Relaxed structures from a DFT study of N at the Σ9 (114)[1-10] symmetric tilt grain boundary in fcc Ir

They can include metastable forms and reference structures, such as a clean host or a free molecule. Learned potentials proposed many of the starting structures, and made any amorphous part.

A slab (Ir200N), relaxed in r2SCAN with the first 36 atoms held:
201
Lattice="10.8752 0 0 5.4376 11.5349 0 0 0 35.73" pbc="T T F"
Ir 2.04 4.224 15.573
Ir 4.759 4.224 15.573
Ir 7.477 4.224 15.573
Ir 10.196 4.224 15.573
Ir 6.118 8.422 16.151
Ir 8.837 8.422 16.151
Ir 11.555 8.422 16.151
Ir 14.274 8.422 16.151
Ir 2.04 1.862 16.715
Ir 4.759 1.862 16.715
Ir 7.477 1.862 16.715
Ir 10.196 1.862 16.715
Ir 4.759 6.303 17.214
Ir 7.477 6.303 17.214
Ir 10.196 6.303 17.214
Ir 12.915 6.303 17.214
Ir 4.759 9.906 17.844
Ir 7.477 9.906 17.844
Ir 10.196 9.906 17.844
Ir 12.915 9.906 17.844
Ir 3.399 4.138 17.882
Ir 6.118 4.138 17.882
Ir 8.837 4.138 17.882
Ir 11.555 4.138 17.882
Ir 0.68 0.536 18.513
Ir 3.399 0.536 18.513
Ir 6.118 0.536 18.513
Ir 8.837 0.536 18.513
Ir 6.118 7.629 19.012
Ir 8.837 7.629 19.012
Ir 11.555 7.629 19.012
Ir 14.274 7.629 19.012
Ir 2.04 2.655 19.575
Ir 4.759 2.655 19.575
Ir 7.477 2.655 19.575
Ir 10.196 2.655 19.575
N 2.041 0.832 5.649
Ir 3.472 1.856 6.444
Ir 11.486 1.857 6.444
Ir 6.118 1.857 6.502
Ir 8.84 1.857 6.502
Ir 7.481 10.892 6.936
Ir 10.28 11.002 7.032
Ir 12.918 11.04 7.004
Ir 15.556 11.003 7.032
Ir 4.765 4.018 7.609
Ir 7.479 4.021 7.612
Ir 10.193 4.019 7.609
Ir 2.041 4.068 7.637
Ir 11.558 8.838 8.008
Ir 14.275 8.838 8.009
Ir 6.119 8.864 7.99
Ir 8.84 8.863 7.99
Ir 4.751 1.545 8.646
Ir 10.205 1.546 8.645
Ir 2.04 1.545 8.668
Ir 7.478 1.548 8.667
Ir 3.404 6.073 8.772
Ir 6.127 6.079 8.789
Ir 8.832 6.08 8.789
Ir 11.555 6.073 8.772
Ir 7.479 10.569 9.516
Ir 10.197 10.558 9.523
Ir 12.916 10.557 9.517
Ir 15.636 10.558 9.523
Ir 3.398 3.508 9.854
Ir 6.119 3.504 9.856
Ir 8.837 3.505 9.856
Ir 11.559 3.507 9.855
Ir 4.763 7.961 10.177
Ir 7.478 7.959 10.168
Ir 10.194 7.962 10.176
Ir 12.916 7.963 10.18
Ir 0.684 0.904 10.866
Ir 3.398 0.904 10.866
Ir 6.123 0.898 10.881
Ir 8.834 0.897 10.881
Ir 4.755 5.46 11.09
Ir 7.478 5.457 11.096
Ir 10.2 5.46 11.09
Ir 12.915 5.463 11.097
Ir 6.121 9.918 11.731
Ir 8.835 9.918 11.731
Ir 11.558 9.914 11.724
Ir 14.272 9.914 11.724
Ir 2.04 2.855 12.108
Ir 4.761 2.856 12.106
Ir 7.478 2.858 12.105
Ir 10.195 2.856 12.106
Ir 6.12 7.392 12.47
Ir 8.836 7.392 12.47
Ir 11.557 7.389 12.477
Ir 14.275 7.389 12.476
Ir 2.041 0.291 13.167
Ir 4.756 0.294 13.164
Ir 7.479 0.292 13.172
Ir 10.201 0.295 13.164
Ir 3.4 4.799 13.34
Ir 6.117 4.801 13.339
Ir 8.838 4.802 13.339
Ir 11.555 4.799 13.339
Ir 4.761 9.324 14
Ir 7.478 9.326 14.013
Ir 10.195 9.324 13.999
Ir 12.916 9.322 14.006
Ir 3.399 2.229 14.401
Ir 6.118 2.228 14.402
Ir 8.838 2.228 14.402
Ir 11.556 2.229 14.401
Ir 4.76 6.698 14.643
Ir 7.478 6.697 14.643
Ir 10.195 6.698 14.643
Ir 12.915 6.697 14.644
Ir 6.116 11.208 15.567
Ir 8.837 11.209 15.569
Ir 11.556 11.21 15.562
Ir 14.273 11.209 15.563
Ir 4.758 5.44 20.158
Ir 7.477 5.439 20.159
Ir 10.195 5.44 20.158
Ir 12.914 5.439 20.162
Ir 6.117 9.987 20.154
Ir 8.836 9.987 20.154
Ir 11.555 9.987 20.153
Ir 14.274 9.987 20.153
Ir 0.68 0.93 21.084
Ir 3.399 0.93 21.084
Ir 6.118 0.93 21.084
Ir 8.837 0.93 21.084
Ir 4.759 7.993 21.326
Ir 7.478 7.993 21.326
Ir 10.196 7.993 21.326
Ir 12.915 7.993 21.325
Ir 3.4 3.555 21.721
Ir 6.119 3.555 21.721
Ir 8.837 3.555 21.721
Ir 11.556 3.555 21.721
Ir 7.477 10.567 22.386
Ir 10.196 10.567 22.386
Ir 12.915 10.567 22.386
Ir 15.634 10.567 22.386
Ir 3.4 6.055 22.558
Ir 6.119 6.055 22.558
Ir 8.838 6.055 22.558
Ir 11.556 6.056 22.558
Ir 2.04 1.622 23.257
Ir 4.759 1.622 23.257
Ir 7.478 1.622 23.257
Ir 10.197 1.622 23.257
Ir 6.119 8.622 23.617
Ir 8.837 8.622 23.617
Ir 11.556 8.622 23.617
Ir 14.275 8.622 23.617
Ir 2.04 4.146 24.003
Ir 4.759 4.146 24.003
Ir 7.478 4.146 24.003
Ir 10.197 4.146 24.003
Ir 6.118 11.228 24.631
Ir 8.837 11.228 24.631
Ir 11.556 11.228 24.631
Ir 14.274 11.228 24.631
Ir 4.76 6.668 24.851
Ir 7.478 6.669 24.851
Ir 10.197 6.668 24.851
Ir 12.916 6.669 24.851
Ir 3.399 2.19 25.563
Ir 6.118 2.19 25.563
Ir 8.837 2.19 25.563
Ir 11.556 2.19 25.563
Ir 4.759 9.274 25.866
Ir 7.478 9.274 25.866
Ir 10.197 9.274 25.866
Ir 12.916 9.274 25.866
Ir 3.401 4.787 26.208
Ir 6.119 4.787 26.208
Ir 8.838 4.787 26.208
Ir 11.557 4.787 26.208
Ir 2.042 0.291 26.945
Ir 4.761 0.291 26.945
Ir 7.48 0.291 26.945
Ir 10.198 0.291 26.945
Ir 6.119 7.314 27.062
Ir 8.837 7.314 27.062
Ir 11.556 7.314 27.062
Ir 14.275 7.314 27.062
Ir 2.041 3.094 27.728
Ir 4.76 3.094 27.728
Ir 7.479 3.094 27.728
Ir 10.197 3.094 27.728
Ir 6.119 9.777 28.117
Ir 8.838 9.777 28.117
Ir 11.557 9.777 28.117
Ir 14.276 9.777 28.117
Ir 3.401 5.279 28.709
Ir 6.12 5.279 28.709
Ir 8.839 5.279 28.709
Ir 11.558 5.279 28.709
Ir 4.76 7.609 29.225
Ir 7.479 7.609 29.225
Ir 10.198 7.609 29.225
Ir 12.916 7.609 29.225

A slab (Ir200N), relaxed in r2SCAN with the first 36 atoms held:
201
Lattice="10.8752 0 0 5.4376 11.5349 0 0 0 35.73" pbc="T T F"
Ir 2.04 4.224 15.573
Ir 4.759 4.224 15.573
Ir 7.477 4.224 15.573
Ir 10.196 4.224 15.573
Ir 6.118 8.422 16.151
Ir 8.837 8.422 16.151
Ir 11.555 8.422 16.151
Ir 14.274 8.422 16.151
Ir 2.04 1.862 16.715
Ir 4.759 1.862 16.715
Ir 7.477 1.862 16.715
Ir 10.196 1.862 16.715
Ir 4.759 6.303 17.214
Ir 7.477 6.303 17.214
Ir 10.196 6.303 17.214
Ir 12.915 6.303 17.214
Ir 4.759 9.906 17.844
Ir 7.477 9.906 17.844
Ir 10.196 9.906 17.844
Ir 12.915 9.906 17.844
Ir 3.399 4.138 17.882
Ir 6.118 4.138 17.882
Ir 8.837 4.138 17.882
Ir 11.555 4.138 17.882
Ir 0.68 0.536 18.513
Ir 3.399 0.536 18.513
Ir 6.118 0.536 18.513
Ir 8.837 0.536 18.513
Ir 6.118 7.629 19.012
Ir 8.837 7.629 19.012
Ir 11.555 7.629 19.012
Ir 14.274 7.629 19.012
Ir 2.04 2.655 19.575
Ir 4.759 2.655 19.575
Ir 7.477 2.655 19.575
Ir 10.196 2.655 19.575
Ir 3.4 1.843 6.5
Ir 6.119 1.843 6.5
Ir 8.838 1.844 6.5
Ir 11.557 1.843 6.5
Ir 7.479 11.048 7.016
Ir 10.198 11.048 7.016
Ir 12.917 11.048 7.016
Ir 15.635 11.048 7.016
Ir 2.041 4.012 7.609
Ir 4.76 4.012 7.609
Ir 7.479 4.012 7.608
Ir 10.197 4.012 7.609
Ir 6.119 8.863 7.998
Ir 8.838 8.863 7.998
Ir 11.557 8.863 7.998
Ir 14.275 8.863 7.998
Ir 2.04 1.549 8.663
Ir 4.759 1.549 8.663
Ir 7.478 1.548 8.663
Ir 10.197 1.549 8.663
Ir 3.401 6.061 8.781
Ir 6.12 6.061 8.781
Ir 8.839 6.061 8.781
Ir 11.557 6.061 8.781
Ir 7.479 10.557 9.518
Ir 10.197 10.557 9.518
Ir 12.916 10.557 9.518
Ir 15.635 10.557 9.518
Ir 3.4 3.508 9.86
Ir 6.118 3.508 9.86
Ir 8.837 3.508 9.86
Ir 11.556 3.508 9.86
Ir 4.758 7.959 10.163
Ir 7.477 7.959 10.164
Ir 10.196 7.959 10.163
Ir 12.915 7.959 10.163
Ir 0.681 0.903 10.875
Ir 3.4 0.903 10.875
Ir 6.119 0.903 10.875
Ir 8.838 0.903 10.875
Ir 4.758 5.463 11.095
Ir 7.477 5.463 11.095
Ir 10.196 5.463 11.095
Ir 12.915 5.463 11.095
Ir 6.118 9.916 11.723
Ir 8.837 9.916 11.723
Ir 11.556 9.916 11.723
Ir 14.275 9.916 11.723
Ir 2.04 2.856 12.109
Ir 4.759 2.856 12.109
Ir 7.478 2.856 12.109
Ir 10.197 2.856 12.109
Ir 6.119 7.391 12.469
Ir 8.837 7.391 12.469
Ir 11.556 7.391 12.469
Ir 14.275 7.391 12.469
Ir 2.04 0.29 13.168
Ir 4.759 0.29 13.168
Ir 7.478 0.29 13.169
Ir 10.197 0.29 13.168
Ir 3.399 4.801 13.339
Ir 6.118 4.801 13.339
Ir 8.837 4.801 13.34
Ir 11.555 4.801 13.34
Ir 4.759 9.324 14.005
Ir 7.478 9.324 14.005
Ir 10.197 9.324 14.005
Ir 12.915 9.324 14.005
Ir 3.399 2.228 14.402
Ir 6.118 2.228 14.402
Ir 8.837 2.229 14.402
Ir 11.556 2.228 14.402
Ir 4.758 6.699 14.642
Ir 7.477 6.699 14.642
Ir 10.196 6.699 14.642
Ir 12.915 6.699 14.642
Ir 6.117 11.207 15.568
Ir 8.836 11.207 15.568
Ir 11.555 11.208 15.567
Ir 14.274 11.208 15.566
Ir 4.758 5.441 20.158
Ir 7.477 5.44 20.163
Ir 10.196 5.441 20.159
Ir 12.914 5.437 20.161
Ir 6.116 9.986 20.156
Ir 8.838 9.986 20.155
Ir 11.556 9.988 20.154
Ir 14.274 9.988 20.154
Ir 0.681 0.929 21.083
Ir 3.399 0.929 21.083
Ir 6.117 0.93 21.084
Ir 8.838 0.93 21.084
Ir 4.757 7.993 21.328
Ir 7.478 7.995 21.331
Ir 10.198 7.994 21.329
Ir 12.915 7.995 21.325
Ir 3.399 3.556 21.72
Ir 6.118 3.555 21.72
Ir 8.837 3.554 21.72
Ir 11.556 3.556 21.72
Ir 7.478 10.568 22.39
Ir 10.197 10.569 22.388
Ir 12.915 10.569 22.388
Ir 15.633 10.569 22.388
Ir 3.399 6.057 22.555
Ir 6.118 6.056 22.559
Ir 8.839 6.056 22.559
Ir 11.557 6.057 22.555
Ir 2.041 1.619 23.252
Ir 4.761 1.623 23.251
Ir 7.478 1.62 23.256
Ir 10.195 1.623 23.251
Ir 6.118 8.623 23.624
Ir 8.838 8.624 23.624
Ir 11.552 8.622 23.617
Ir 14.28 8.622 23.617
Ir 2.04 4.143 24
Ir 4.76 4.145 24.001
Ir 10.196 4.145 24.001
Ir 7.478 4.153 23.997
Ir 6.119 11.222 24.625
Ir 8.837 11.222 24.625
Ir 11.56 11.224 24.649
Ir 14.271 11.224 24.649
Ir 4.759 6.667 24.851
Ir 7.478 6.675 24.854
Ir 10.198 6.667 24.851
Ir 12.916 6.663 24.854
Ir 3.398 2.195 25.552
Ir 6.118 2.197 25.556
Ir 8.839 2.198 25.555
Ir 11.557 2.196 25.552
Ir 12.916 9.238 25.839
Ir 4.739 9.281 25.885
Ir 7.478 9.273 25.876
Ir 10.217 9.281 25.884
Ir 3.402 4.781 26.206
Ir 6.118 4.794 26.205
Ir 8.84 4.794 26.205
Ir 11.555 4.782 26.207
Ir 2.042 0.291 26.945
Ir 4.716 0.32 26.917
Ir 10.243 0.32 26.917
Ir 7.48 0.396 26.989
Ir 6.116 7.313 27.062
Ir 8.84 7.313 27.062
Ir 11.565 7.304 27.07
Ir 14.266 7.303 27.07
Ir 2.041 3.098 27.732
Ir 4.761 3.087 27.725
Ir 7.479 3.111 27.731
Ir 10.197 3.087 27.724
Ir 6.132 9.781 28.127
Ir 8.827 9.782 28.127
Ir 11.492 9.748 28.221
Ir 14.341 9.748 28.22
Ir 3.42 5.248 28.716
Ir 11.54 5.248 28.717
Ir 6.122 5.265 28.71
Ir 8.839 5.264 28.709
N 12.917 10.94 28.691
Ir 4.765 7.614 29.232
Ir 7.479 7.569 29.231
Ir 10.192 7.615 29.231
Ir 12.916 7.473 29.252

A slab (Ir200N), relaxed in r2SCAN with the first 36 atoms held:
201
Lattice="10.8752 0 0 5.4376 11.5349 0 0 0 35.73" pbc="T T F"
Ir 2.04 4.224 15.573
Ir 4.759 4.224 15.573
Ir 7.477 4.224 15.573
Ir 10.196 4.224 15.573
Ir 6.118 8.422 16.151
Ir 8.837 8.422 16.151
Ir 11.555 8.422 16.151
Ir 14.274 8.422 16.151
Ir 2.04 1.862 16.715
Ir 4.759 1.862 16.715
Ir 7.477 1.862 16.715
Ir 10.196 1.862 16.715
Ir 4.759 6.303 17.214
Ir 7.477 6.303 17.214
Ir 10.196 6.303 17.214
Ir 12.915 6.303 17.214
Ir 4.759 9.906 17.844
Ir 7.477 9.906 17.844
Ir 10.196 9.906 17.844
Ir 12.915 9.906 17.844
Ir 3.399 4.138 17.882
Ir 6.118 4.138 17.882
Ir 8.837 4.138 17.882
Ir 11.555 4.138 17.882
Ir 0.68 0.536 18.513
Ir 3.399 0.536 18.513
Ir 6.118 0.536 18.513
Ir 8.837 0.536 18.513
Ir 6.118 7.629 19.012
Ir 8.837 7.629 19.012
Ir 11.555 7.629 19.012
Ir 14.274 7.629 19.012
Ir 2.04 2.655 19.575
Ir 4.759 2.655 19.575
Ir 7.477 2.655 19.575
Ir 10.196 2.655 19.575
Ir 3.401 1.843 6.5
Ir 6.12 1.843 6.5
Ir 8.838 1.843 6.5
Ir 11.557 1.843 6.5
Ir 7.48 11.048 7.017
Ir 10.198 11.048 7.017
Ir 12.917 11.048 7.017
Ir 15.636 11.048 7.017
Ir 2.041 4.011 7.609
Ir 4.76 4.011 7.609
Ir 7.479 4.011 7.609
Ir 10.198 4.011 7.609
Ir 6.119 8.863 7.998
Ir 8.838 8.863 7.998
Ir 11.557 8.863 7.998
Ir 14.276 8.863 7.998
Ir 2.04 1.548 8.663
Ir 4.759 1.548 8.663
Ir 7.478 1.548 8.663
Ir 10.197 1.548 8.663
Ir 3.401 6.06 8.781
Ir 6.12 6.06 8.781
Ir 8.839 6.06 8.781
Ir 11.558 6.06 8.781
Ir 7.479 10.556 9.518
Ir 10.198 10.556 9.518
Ir 12.917 10.556 9.518
Ir 15.635 10.556 9.518
Ir 3.4 3.508 9.859
Ir 6.119 3.508 9.859
Ir 8.838 3.508 9.859
Ir 11.556 3.508 9.859
Ir 4.759 7.959 10.163
Ir 7.478 7.959 10.163
Ir 10.196 7.959 10.163
Ir 12.915 7.959 10.163
Ir 0.681 0.903 10.875
Ir 3.4 0.903 10.875
Ir 6.119 0.903 10.875
Ir 8.838 0.903 10.875
Ir 4.759 5.462 11.095
Ir 7.478 5.462 11.095
Ir 10.196 5.462 11.095
Ir 12.915 5.462 11.095
Ir 6.119 9.915 11.723
Ir 8.838 9.915 11.723
Ir 11.556 9.915 11.723
Ir 14.275 9.915 11.723
Ir 2.041 2.856 12.109
Ir 4.759 2.856 12.109
Ir 7.478 2.856 12.109
Ir 10.197 2.856 12.109
Ir 6.119 7.391 12.469
Ir 8.837 7.391 12.469
Ir 11.556 7.391 12.469
Ir 14.275 7.391 12.469
Ir 2.041 0.29 13.168
Ir 4.759 0.29 13.168
Ir 7.478 0.29 13.168
Ir 10.197 0.29 13.168
Ir 3.399 4.801 13.34
Ir 6.118 4.801 13.339
Ir 8.837 4.801 13.339
Ir 11.556 4.801 13.34
Ir 4.759 9.324 14.005
Ir 7.478 9.324 14.005
Ir 10.197 9.324 14.005
Ir 12.916 9.324 14.005
Ir 3.4 2.228 14.401
Ir 6.118 2.228 14.401
Ir 8.837 2.228 14.401
Ir 11.556 2.228 14.401
Ir 4.759 6.699 14.641
Ir 7.478 6.699 14.641
Ir 10.196 6.699 14.641
Ir 12.915 6.699 14.641
Ir 6.117 11.208 15.567
Ir 8.836 11.208 15.566
Ir 11.555 11.208 15.567
Ir 14.274 11.208 15.567
Ir 4.759 5.436 20.158
Ir 7.476 5.439 20.159
Ir 10.194 5.435 20.158
Ir 12.914 5.442 20.159
Ir 6.118 9.986 20.154
Ir 8.836 9.986 20.154
Ir 11.555 9.986 20.154
Ir 14.274 9.986 20.154
Ir 0.678 0.927 21.083
Ir 3.401 0.928 21.083
Ir 6.119 0.927 21.082
Ir 8.835 0.927 21.082
Ir 4.758 7.992 21.326
Ir 7.477 7.992 21.327
Ir 10.196 7.991 21.326
Ir 12.915 7.992 21.327
Ir 3.402 3.553 21.725
Ir 6.118 3.552 21.726
Ir 8.838 3.552 21.726
Ir 11.554 3.552 21.725
Ir 7.477 10.565 22.384
Ir 10.198 10.566 22.387
Ir 12.915 10.565 22.386
Ir 15.632 10.566 22.386
Ir 3.399 6.057 22.559
Ir 6.117 6.054 22.555
Ir 8.839 6.054 22.555
Ir 11.557 6.057 22.56
Ir 2.04 1.619 23.254
Ir 4.76 1.622 23.253
Ir 7.478 1.622 23.253
Ir 10.196 1.622 23.253
Ir 6.118 8.623 23.62
Ir 8.837 8.622 23.62
Ir 11.557 8.619 23.619
Ir 14.274 8.619 23.619
Ir 2.04 4.142 23.976
Ir 4.752 4.145 24.011
Ir 7.477 4.147 24.006
Ir 10.203 4.146 24.011
Ir 6.116 11.223 24.63
Ir 8.838 11.223 24.63
Ir 11.558 11.226 24.635
Ir 14.271 11.226 24.635
Ir 7.478 6.662 24.846
Ir 4.757 6.665 24.852
Ir 10.2 6.666 24.852
Ir 12.916 6.652 24.862
Ir 3.404 2.193 25.547
Ir 11.55 2.193 25.547
Ir 6.121 2.192 25.56
Ir 8.834 2.192 25.559
Ir 4.753 9.279 25.867
Ir 7.478 9.281 25.869
Ir 10.202 9.279 25.867
Ir 12.916 9.278 25.874
Ir 3.398 4.795 26.242
Ir 6.115 4.787 26.21
Ir 8.841 4.787 26.21
Ir 11.56 4.795 26.242
Ir 2.042 0.304 26.949
Ir 4.759 0.3 26.936
Ir 7.48 0.304 26.943
Ir 10.2 0.301 26.936
Ir 6.121 7.313 27.05
Ir 8.835 7.313 27.05
Ir 11.543 7.32 27.05
Ir 14.288 7.32 27.05
Ir 2.041 3.027 27.687
Ir 4.762 3.081 27.735
Ir 7.478 3.092 27.726
Ir 10.194 3.081 27.734
Ir 6.114 9.791 28.116
Ir 8.843 9.791 28.115
Ir 11.558 9.757 28.133
Ir 14.274 9.757 28.133
Ir 6.098 5.279 28.719
Ir 8.86 5.279 28.719
Ir 3.471 5.193 28.802
Ir 11.488 5.194 28.801
Ir 12.916 7.536 29.235
Ir 7.479 7.579 29.215
Ir 4.823 7.683 29.209
Ir 10.133 7.683 29.209
N 12.916 5.678 30.009
